Relaxed point defects in Ba2Ta15O32 (R-3)

Each is one defect in a periodic cell, named by the atoms that it adds and removes. Nearby atoms may have rearranged, and its site needn't be the most stable one. Unless it was free, the lattice is the bulk crystal's, which may come from another functional.

One O vacancy (Ba6O95Ta45), relaxed in r2SCAN:
146
Lattice="-3.9 -2.2517 -11.8689 -19.5001 2.2517 -23.7378 11.7001 6.755 0" pbc="T T T"
O -16.78 3.31 -33.404
O -20.66 1.053 -31.141
O -17.881 1.846 -31.141
O -14.855 3.052 -30.813
O -16.473 3.11 -28.534
O -13.981 4.425 -28.542
O -8.57 5.957 -28.532
O -17.197 0.395 -28.232
O -14.456 1.174 -28.237
O -11.254 5.176 -28.236
Ta -16.072 1.766 -27.261
Ta -13.016 5.447 -27.288
Ta -9.931 6.278 -27.253
O -15.599 -0.006 -26.269
O -12.73 0.865 -26.185
O -17.782 2.052 -26.179
O -12.387 3.839 -26.184
O -8.83 7.62 -26.179
O -15.148 2.902 -25.962
O -9.411 4.912 -25.958
O -6.642 5.695 -25.96
Ta -13.284 2.408 -24.897
Ta -10.774 3.547 -24.894
Ta -7.142 7.557 -24.89
Ta -7.799 4.503 -24.73
O -14.386 1.115 -23.754
O -16.81 3.399 -23.731
O -9.012 3.384 -23.736
O -14.036 4.008 -23.732
O -6.224 4.014 -23.734
O -11.339 5.147 -23.746
O -3.537 5.146 -23.746
O -8.162 6.112 -23.734
O -5.473 7.248 -23.744
Ta -3.895 6.755 -22.753
Ta -12.628 0.958 -22.593
Ta -17.914 2.1 -22.59
Ta -10.116 2.096 -22.589
Ta -12.36 3.701 -22.592
Ta -4.556 3.702 -22.586
Ta -8.726 7.713 -22.587
O -16.043 1.619 -21.535
O -8.249 1.594 -21.518
O -5.055 5.57 -21.517
O -10.095 6.347 -21.517
O -2.29 6.352 -21.519
O -11.013 0.665 -21.3
O -13.431 2.447 -21.316
O -5.614 2.447 -21.297
O -10.673 3.64 -21.3
O -7.111 7.425 -21.298
O -7.8 4.504 -21.212
Ta -10.394 -0.949 -20.215
Ta -15.133 2.744 -20.231
Ta -7.327 2.72 -20.213
Ta -9.581 4.985 -20.213
Ta -1.78 4.983 -20.214
Ta -6.492 5.805 -20.212
O -8.941 3.321 -19.246
O -6.206 4.107 -19.245
O -8.254 6.083 -19.246
O -0.448 6.085 -19.245
O -9.41 0.053 -18.943
O -14.728 1.449 -18.869
O -6.915 1.372 -18.943
O -3.14 5.334 -18.942
O -5.53 6.836 -18.943
Ba -3.9 2.222 -18.767
Ba -11.728 2.263 -18.769
Ta -7.774 -0.026 -17.816
Ta -3.89 6.79 -17.814
Ba -7.799 4.5 -16.844
Ba 0.004 4.506 -16.848
O -6.156 -0.057 -16.664
O -8.541 1.441 -16.673
O -4.776 5.393 -16.672
O 3.019 5.374 -16.671
O -2.263 6.682 -16.669
O -11.245 0.67 -16.37
O -3.444 0.674 -16.364
O -5.488 2.657 -16.366
O -2.757 3.439 -16.37
Ta -5.197 0.962 -15.386
Ta -9.907 1.761 -15.415
Ta -2.12 1.779 -15.4
Ta 3.426 4.033 -15.395
Ta -4.373 4.051 -15.411
Ta -1.304 7.702 -15.393
O -3.895 2.258 -14.399
O -4.584 -0.665 -14.312
O -1.029 3.118 -14.311
O -6.083 4.306 -14.315
O 1.715 4.304 -14.313
O -0.684 6.088 -14.312
O -9.41 0.406 -14.094
O -1.611 0.408 -14.096
O -6.64 1.192 -14.091
O -3.444 5.159 -14.092
O 4.354 5.157 -14.094
Ta -2.971 -0.957 -13.025
Ta -7.142 3.054 -13.027
Ta 0.658 3.053 -13.024
Ta -1.584 4.659 -13.021
Ta 6.216 4.66 -13.024
Ta 0.928 5.799 -13.023
Ta -7.801 0.001 -12.865
O -6.227 -0.491 -11.867
O -3.542 0.644 -11.885
O -8.161 1.609 -11.868
O -0.351 1.601 -11.861
O -5.474 2.743 -11.88
O 2.329 2.746 -11.884
O -2.686 3.369 -11.875
O 5.113 3.37 -11.878
O 2.689 5.639 -11.866
Ta -3.902 2.249 -10.886
Ta 3.899 2.255 -10.884
Ta -4.556 -0.8 -10.723
Ta -0.924 3.208 -10.72
Ta 1.586 4.347 -10.722
O -5.054 1.06 -9.651
O -2.277 1.827 -9.667
O 3.446 3.848 -9.649
O -2.865 -0.849 -9.446
O 0.698 2.907 -9.445
O 6.083 4.703 -9.43
O 1.032 5.892 -9.429
O 3.901 6.755 -9.342
Ta -1.754 0.477 -8.364
Ta 1.291 1.283 -8.363
Ta 4.376 4.974 -8.345
O -0.457 1.605 -7.401
O 2.756 5.577 -7.376
O 5.495 6.353 -7.377
O 4.753 3.62 -7.074
O -3.077 0.774 -7
O 2.211 2.282 -7.001
Ba 7.83 4.524 -6.9
Ta 3.866 2.244 -5.948
Ba -0.002 0.003 -4.985
O 3.147 3.708 -4.803
O 6.205 4.901 -4.502
O 8.942 5.689 -4.494
O 7.796 4.505 -2.531
O 5.059 3.445 -2.228
Ta 3.902 2.253 -1.014
